Relaxed structures from a DFT study of a Ga vacancy near the interface of Al2O3 on GaN(0001)

They can include metastable forms and reference structures, such as a clean host or a free molecule. Learned potentials proposed many of the starting structures, and made any amorphous part.

A periodic cell (Al104Ga149H8N150O158, charge -1, net moment 2 μB), relaxed in HSE06:
569
Lattice="11.037 11.47 0 -11.92 11.47 0 -0.3313 -0.3754 23.6772" pbc="T T T"
N -3.62 5.498 0.043
N 0.795 10.091 0.034
N -4.057 16.968 0.043
N 0.348 21.559 0.04
N 2.526 4.002 0.081
N -0.525 4.787 0.117
N -4.517 8.557 0.15
N -3.178 13.927 0.111
N 8.299 13.927 0.117
N 2.083 15.479 0.084
N -0.965 16.257 0.124
N 0.335 1.688 0.195
N 4.75 6.266 0.162
N 1.685 7.064 0.247
N 6.963 8.555 0.152
N -7.576 9.366 0.187
N 3.906 9.368 0.183
N -5.382 11.644 0.231
N 6.098 11.646 0.234
N -0.104 13.161 0.192
N 4.304 17.737 0.169
N -1.432 7.833 0.283
N -2.324 10.889 0.274
N 9.152 10.888 0.285
N 1.241 18.536 0.258
N -1.876 19.302 0.295
Ga -8.936 10.628 0.742
Ga 2.546 10.629 0.738
Ga -6.763 12.955 0.674
Ga 4.718 12.955 0.675
Ga -9.763 13.664 0.705
Ga 1.718 13.667 0.701
Ga -4.565 15.209 0.672
Ga 6.914 15.209 0.675
Ga -7.609 15.942 0.748
Ga -1.003 3.012 0.768
Ga 1.224 5.244 0.794
Ga -1.9 6.005 0.795
Ga -4.925 6.753 0.768
Ga 3.483 7.574 0.81
Ga 0.343 8.359 0.825
Ga -5.812 9.831 0.823
Ga 5.67 9.831 0.823
Ga -0.513 11.34 0.79
Ga -3.62 12.201 0.844
Ga -1.445 14.481 0.768
Ga 3.869 15.943 0.754
Ga 0.782 16.716 0.803
Ga -2.343 17.474 0.803
Ga -5.365 18.221 0.769
Ga 3.039 19.046 0.819
Ga -0.102 19.83 0.837
Ga -0.958 22.809 0.799
Ga -2.793 9.084 0.874
Ga 8.683 9.083 0.887
Ga 7.859 12.203 0.855
N 2.111 2.208 2.673
N -0.976 2.978 2.719
N 4.306 4.497 2.708
N 1.228 5.269 2.734
N -1.866 6.021 2.745
N -4.949 6.794 2.727
N 6.53 6.793 2.728
N 3.439 7.569 2.745
N -8.939 10.629 2.707
N 2.543 10.631 2.702
N -0.524 11.383 2.732
N 10.953 11.381 2.741
N -6.737 12.92 2.663
N 4.747 12.92 2.663
N 1.673 13.681 2.669
N -1.418 14.451 2.718
N -4.526 15.206 2.672
N 6.956 15.205 2.674
N 3.867 15.968 2.715
N 0.787 16.741 2.744
N 0.355 8.338 2.759
N -2.756 9.097 2.797
N 8.723 9.097 2.809
N -5.832 9.863 2.759
N 5.652 9.862 2.757
N -3.634 12.17 2.77
N 7.848 12.169 2.78
N -2.307 17.492 2.753
N 2.996 19.04 2.756
N -0.088 19.808 2.77
Ga -8.489 12.414 3.344
Ga 2.993 12.416 3.336
Ga -6.282 14.694 3.332
Ga 5.201 14.693 3.333
Ga 0.353 1.705 3.362
Ga 2.548 3.984 3.359
Ga -0.535 4.755 3.38
Ga -3.637 5.506 3.354
Ga 4.762 6.279 3.355
Ga 1.675 7.05 3.385
Ga -1.419 7.809 3.381
Ga -4.522 8.575 3.397
Ga 6.956 8.574 3.406
Ga -7.61 9.365 3.371
Ga 3.873 9.362 3.362
Ga 0.798 10.12 3.392
Ga -2.3 10.892 3.384
Ga 9.18 10.891 3.401
Ga -5.413 11.664 3.364
Ga 6.068 11.661 3.369
Ga -0.086 13.178 3.35
Ga -3.194 13.962 3.366
Ga 8.288 13.962 3.372
Ga 2.109 15.455 3.361
Ga -0.978 16.227 3.386
Ga -4.081 16.976 3.359
Ga 4.323 17.751 3.359
Ga 1.232 18.522 3.395
Ga -1.862 19.28 3.391
Ga 0.354 21.59 3.404
N 0.349 1.702 5.319
N -2.735 2.478 5.328
N 2.54 3.992 5.313
N -0.534 4.754 5.327
N -3.63 5.525 5.304
N 4.759 6.296 5.304
N 1.667 7.05 5.327
N -1.415 7.816 5.329
N -4.513 8.597 5.337
N 6.968 8.595 5.346
N -7.613 9.367 5.321
N 3.875 9.364 5.306
N 0.789 10.119 5.334
N -2.296 10.893 5.327
N 9.186 10.89 5.348
N -5.403 11.663 5.313
N 6.079 11.66 5.317
N -8.498 12.417 5.302
N 2.989 12.422 5.292
N -0.09 13.18 5.305
N -3.18 13.951 5.32
N -6.28 14.705 5.292
N 5.206 14.705 5.293
N 2.103 15.464 5.318
N -0.975 16.23 5.338
N -4.071 16.995 5.309
N 4.321 17.771 5.311
N 1.226 18.522 5.342
N -1.855 19.286 5.339
N 0.343 21.585 5.346
Ga 4.309 4.511 5.933
Ga -4.942 6.805 5.95
Ga 3.434 7.577 5.949
Ga -6.736 12.929 5.949
Ga 4.75 12.928 5.949
Ga -4.517 15.217 5.949
Ga 3.878 15.98 5.927
Ga -0.086 -0.073 5.996
Ga 2.104 2.216 5.981
Ga -0.966 2.974 5.984
Ga -4.067 3.748 5.952
Ga 1.225 5.27 5.988
Ga -1.864 6.025 5.952
Ga 6.526 6.801 5.952
Ga -8.043 7.577 5.953
Ga 0.351 8.327 5.971
Ga -2.734 9.105 5.955
Ga 8.746 9.1 5.974
Ga -5.843 9.879 5.954
Ga 5.635 9.877 5.961
Ga -8.933 10.641 5.976
Ga 2.56 10.641 5.951
Ga -0.532 11.403 5.966
Ga -3.63 12.162 5.954
Ga 7.849 12.161 5.966
Ga 1.667 13.681 5.971
Ga -1.41 14.444 5.973
Ga 0.786 16.74 5.987
Ga -2.31 17.503 5.963
Ga -0.095 19.8 5.987
N 2.095 2.218 7.939
N -0.957 2.964 7.944
N -4.058 3.755 7.899
N 4.302 4.526 7.874
N 1.209 5.271 7.938
N -1.866 6.023 7.894
N -4.928 6.829 7.893
N 6.539 6.822 7.892
N -8.046 7.586 7.9
N 3.432 7.594 7.88
N 0.351 8.332 7.923
N -2.716 9.113 7.899
N 8.769 9.101 7.921
N -5.845 9.893 7.898
N 5.636 9.894 7.907
N -8.945 10.644 7.922
N 2.559 10.649 7.889
N -0.523 11.405 7.912
N -3.624 12.154 7.906
N 7.853 12.152 7.918
N -6.747 12.935 7.893
N 4.742 12.937 7.894
N 1.661 13.684 7.931
N -1.401 14.439 7.931
N -4.512 15.221 7.895
N 3.878 15.997 7.87
N -2.312 17.503 7.91
N -0.09 19.793 7.939
N -0.072 -0.082 7.951
N 0.781 16.743 7.956
Ga -2.736 2.467 8.542
Ga -6.698 6.316 8.492
Ga 4.755 6.319 8.502
Ga -1.404 7.803 8.521
Ga -4.495 8.633 8.514
Ga 6.98 8.623 8.51
Ga -7.613 9.38 8.536
Ga 3.863 9.367 8.543
Ga 0.802 10.109 8.519
Ga -5.407 11.686 8.542
Ga -3.185 13.939 8.53
Ga -6.295 14.723 8.505
Ga 5.202 14.72 8.502
Ga 2.137 15.462 8.542
Ga 0.353 1.684 8.637
Ga 2.554 4.007 8.569
Ga -0.563 4.766 8.589
Ga -3.624 5.543 8.562
Ga 1.683 7.067 8.621
Ga -10.686 10.096 8.612
Ga -2.277 10.893 8.564
Ga 9.196 10.89 8.577
Ga 6.071 11.683 8.561
Ga -8.502 12.421 8.588
Ga 2.99 12.415 8.581
Ga -0.09 13.158 8.62
Ga -1.012 16.233 8.571
Ga -4.079 17.008 8.553
Ga 1.242 18.538 8.574
Ga -1.852 19.268 8.581
N -6.681 6.343 10.413
N 4.796 6.333 10.419
N -1.678 7.689 10.428
N -4.498 8.695 10.445
N 7.003 8.671 10.439
N 0.891 10.357 10.425
N -6.295 14.741 10.43
N 5.201 14.748 10.424
N -2.732 2.468 10.478
N 2.58 3.988 10.527
N -3.663 5.543 10.523
N 1.752 7.009 10.497
N -7.628 9.397 10.475
N 3.866 9.383 10.486
N -2.251 10.908 10.518
N 9.221 10.894 10.524
N -5.426 11.734 10.484
N 6.047 11.729 10.513
N -8.526 12.414 10.542
N 2.979 12.435 10.536
N -3.181 13.948 10.465
N 2.17 15.47 10.503
N -1.037 16.238 10.542
N -4.095 17.01 10.512
N -1.843 19.234 10.533
N 0.348 1.643 10.637
N -0.598 4.751 10.565
N -10.674 10.03 10.575
N -0.095 13.152 10.617
N 1.267 18.515 10.558
Ga 1.221 5.313 11.041
Ga -4.537 15.204 11.05
Ga 0.788 16.703 11.001
Ga -4.079 3.731 11.054
Ga 4.358 4.578 11.07
Ga -4.949 6.893 11.087
Ga 6.513 6.874 11.056
Ga -7.976 7.607 11.082
Ga 3.428 7.583 11.095
Ga 8.779 9.116 11.086
Ga -2.724 9.158 11.12
Ga -5.853 9.947 11.057
Ga 5.643 9.916 11.052
Ga -6.768 13.001 11.15
Ga -1.451 14.432 11.132
Ga 3.95 16.05 11.071
Ga 2.12 2.243 11.227
Ga -0.995 2.942 11.151
Ga -8.942 10.633 11.206
Ga 2.607 10.641 11.23
Ga -3.64 12.169 11.153
Ga 7.845 12.155 11.165
Ga 4.718 13.025 11.177
Ga 1.69 13.71 11.203
Ga -0.097 19.719 11.247
Ga -1.929 5.982 11.319
Ga -11.986 11.281 11.295
Ga -0.522 11.321 11.306
Ga -2.382 17.502 11.265
H -3.585 12.119 12.693
H 7.888 12.121 12.705
O -4.845 7.431 12.845
O 6.612 7.365 12.823
O 0.645 16.514 12.83
O 1.065 5.056 12.871
O -7.566 7.539 12.877
O 3.899 7.469 12.891
O -2.352 8.981 12.922
O 5.372 9.942 12.875
O -6.136 10.03 12.872
O -7.063 13.33 12.94
O 4.347 13.49 12.931
O -4.607 14.844 12.871
O 6.879 14.86 12.881
O -7.184 16.2 12.933
O 4.342 16.292 12.913
O -2.836 20.43 12.915
O 1.396 13.96 13.046
O 1.833 2.477 13.078
O -1.096 3 13.091
O -2.448 6.111 13.145
O -8.926 10.85 13.092
O -0.174 10.773 13.071
O 2.618 10.895 13.107
O -1.537 14.501 13.063
O -2.873 17.603 13.13
O -0.687 22.177 13.09
O -0.214 19.333 13.156
Al -3.275 7.695 13.695
O 0.197 7.87 13.655
Al -6.327 14.738 13.745
Al 5.17 14.824 13.747
Al -3.762 19.138 13.655
Al 0.484 3.618 13.818
Al 5.313 8.316 13.793
Al -6.154 8.419 13.811
Al 0.053 15.073 13.786
Al -2.762 2.895 13.891
Al 4.014 6.039 13.929
Al 4.214 10.803 13.93
Al -7.308 10.937 13.924
Al -3.201 14.375 13.879
Al 3.601 17.578 13.914
Al 0.392 17.859 13.933
Al 0.825 6.368 14.04
Al -0.803 9.272 13.994
Al -1.346 20.675 14.06
Al -10.349 11.131 14.308
Al 1.176 11.278 14.321
Al 2.404 13.962 14.528
Al -9.13 13.868 14.587
O -3.261 12.802 14.744
O 8.192 12.788 14.75
O 1.99 17.697 14.742
O 2.449 6.118 14.818
O 6.977 8.592 14.848
O -0.74 16.723 14.818
O -0.325 5.163 14.868
Al -2.19 5.711 14.942
O -4.512 8.648 14.873
Al -2.583 17.203 14.911
O 5.111 6.817 15.045
O 4.272 9.361 14.973
O -7.229 9.451 14.96
O -6.384 11.939 15.036
O 5.049 11.92 14.988
O -7.8 15.003 15.024
O 3.681 15.141 15.006
O -6.394 6.904 15.057
O -0.066 12.399 15.086
O -2.281 19.086 15.103
O 0.402 0.766 15.175
O -2.546 3.993 15.209
O -2.042 7.547 15.167
O -1.975 10.241 15.205
O 9.435 10.231 15.207
O -8.887 12.208 15.236
O -5.257 14.438 15.226
O 6.179 14.428 15.233
O -2.937 15.483 15.182
O 0.259 21.09 15.234
O 0.817 9.886 15.348
O 2.552 12.334 15.252
O 1.317 3.129 15.406
Al -1.77 11.982 15.362
Al 9.684 11.954 15.361
O 0.917 14.703 15.367
Al -4.886 12.635 15.592
Al 6.548 12.623 15.569
O -4.017 5.893 15.737
O -4.378 17.397 15.679
Al -3.464 9.628 15.937
Al 7.958 9.619 15.931
Al -4.973 7.336 16.133
Al 6.501 7.301 16.12
Al -4.048 4.185 16.331
Al -4.447 15.677 16.294
O -4.175 11.096 16.542
O 7.235 11.071 16.53
Al -7.413 12.3 16.511
Al 4.019 12.313 16.482
Al 1.986 17.969 16.494
Al 2.4 6.436 16.554
Al -7.407 9.16 16.642
Al 0.187 13.468 16.616
Al -0.588 16.529 16.614
Al 0.595 1.926 16.652
Al -0.202 4.986 16.651
Al 4.038 9.119 16.657
Al -7.56 15.4 16.745
Al 3.898 15.445 16.744
O -8.893 8.223 16.835
O -1.172 1.379 16.855
O 2.543 8.182 16.86
Al 0.997 9.183 16.902
O -1.577 12.88 16.861
O 0.314 17.963 16.887
Al 0.527 20.555 16.888
O -1.77 5.786 17.001
O 0.757 6.34 16.998
Al -1.9 7.574 17.035
O -2.176 17.288 16.97
Al -2.307 19.069 17.016
O -3.526 8.308 17.137
O 7.965 8.265 17.085
O -5.756 12.889 17.213
O 5.68 12.871 17.185
O 5.309 8.025 17.345
O -8.098 13.812 17.315
O 3.376 13.852 17.294
O -6.167 8.053 17.356
O -0.685 8.839 17.42
O 3.941 10.734 17.433
O 5.464 15.949 17.419
O -5.985 15.966 17.384
O 2.788 16.704 17.422
O -1.158 20.356 17.441
O -0.092 3.48 17.544
O 3.265 5.186 17.455
O -7.502 10.743 17.468
O -0.467 15.024 17.511
O -2.991 3.779 17.805
O -3.402 15.275 17.776
Al -1.905 2.436 18.032
Al -2.345 13.913 18.029
Al -4.75 11.812 18.066
Al 6.695 11.815 18.053
O -10.434 12.837 18.129
O 1.059 12.874 18.113
O -9.937 9.839 18.479
O 1.567 9.867 18.508
Al -2.427 5.324 18.715
O 8.041 12.626 18.749
Al -2.851 16.814 18.696
O -3.418 12.644 18.763
O -1.786 7.203 19.016
Al -8.614 13.782 19
Al 2.859 13.798 18.977
O -2.224 18.683 19.01
Al -6.42 7.675 19.066
Al 5.066 7.669 19.066
Al -1.195 9.285 19.095
Al -1.661 20.754 19.123
O -5.561 10.771 19.238
O 5.886 10.779 19.228
Al -10.403 11.43 19.215
Al 1.086 11.464 19.209
Al -6.024 16.103 19.207
Al 5.44 16.098 19.232
Al 4.064 10.644 19.334
O -0.628 11.008 19.293
O -1.087 22.467 19.331
Al 0.293 3.432 19.409
O 2.119 3.655 19.362
Al 2.932 5.298 19.383
O 4.655 6.006 19.449
O -7.743 8.808 19.442
O 3.741 8.802 19.422
O -2.781 10.106 19.369
O 8.669 10.102 19.371
Al -7.383 10.644 19.357
Al -0.133 14.932 19.386
O 1.689 15.152 19.352
Al 2.477 16.796 19.376
O 4.197 17.48 19.438
O -0.937 2.163 19.535
O -0.783 4.929 19.487
O 1.686 6.63 19.494
O -1.352 13.657 19.511
O -1.214 16.421 19.466
O 1.22 18.114 19.466
O -8.53 12.059 19.608
O 2.944 12.079 19.596
O -3.95 5.192 19.726
Al 1.937 8.435 19.655
Al 9.397 11.945 19.685
Al -2.054 11.957 19.678
O -7.116 14.745 19.688
O 4.355 14.736 19.702
O -4.378 16.664 19.71
Al 1.489 19.915 19.659
Al -0.193 6.647 19.803
Al -0.645 18.13 19.824
O -4.995 8.081 19.946
O 6.486 8.095 19.943
Al -4.355 9.661 19.852
Al 7.092 9.689 19.871
O 0.112 8.489 20.074
O -0.339 19.965 20.095
O -10.343 11.181 21.142
O 1.126 11.201 21.14
O 0.533 3.601 21.327
O 3.052 5.113 21.308
O -7.499 10.618 21.327
O 3.963 10.622 21.313
O 0.095 15.09 21.316
O 2.596 16.606 21.309
O -2.599 12.094 21.411
O 8.855 12.086 21.418
O -5.188 13.563 21.355
O 6.284 13.564 21.363
O -9.448 8.649 21.478
O 2.032 8.659 21.472
O -8.517 13.744 21.55
O -6.108 16.24 21.54
O 5.358 16.242 21.539
O -2.522 3.852 21.595
O -0.692 6.315 21.556
O -4.232 9.745 21.625
O 7.224 9.756 21.64
O 2.951 13.751 21.562
Al -6.68 14.413 21.568
Al 4.79 14.41 21.571
O -2.957 15.322 21.59
O -1.145 17.784 21.565
Al -3.88 5.126 21.66
O -3.459 6.917 21.732
O 4.823 7.643 21.749
O -1.444 9.259 21.746
Al -8.757 11.916 21.674
Al 2.715 11.925 21.676
Al -4.315 16.596 21.654
O -3.905 18.388 21.73
O -6.654 7.641 21.754
Al 0.472 9.596 21.761
O -1.904 20.726 21.752
Al 0.025 21.058 21.769
Al 2.234 3.629 21.869
Al -0.874 4.518 21.904
Al -4.851 8.064 21.889
Al 6.624 8.065 21.891
Al -3.573 13.599 21.901
Al 7.9 13.6 21.906
Al 1.791 15.113 21.871
Al -1.313 15.986 21.916
Al 4.48 5.892 21.974
Al -7.82 9.001 22.007
Al 3.658 9.007 22.004
Al 4.03 17.366 21.983
Al -1.847 7.522 22.133
Al -2.714 10.469 22.131
Al 8.75 10.467 22.145
Al -2.298 18.991 22.148
H -0.456 12.768 22.85
H -0.017 1.293 22.853
H 1.346 6.715 22.907
H -5.682 11.239 22.889
H 5.805 11.242 22.893
H 0.906 18.188 22.918
N -8.829 11.981 23.653
N 2.652 11.983 23.653
N -6.662 14.336 23.653
N 4.815 14.338 23.659
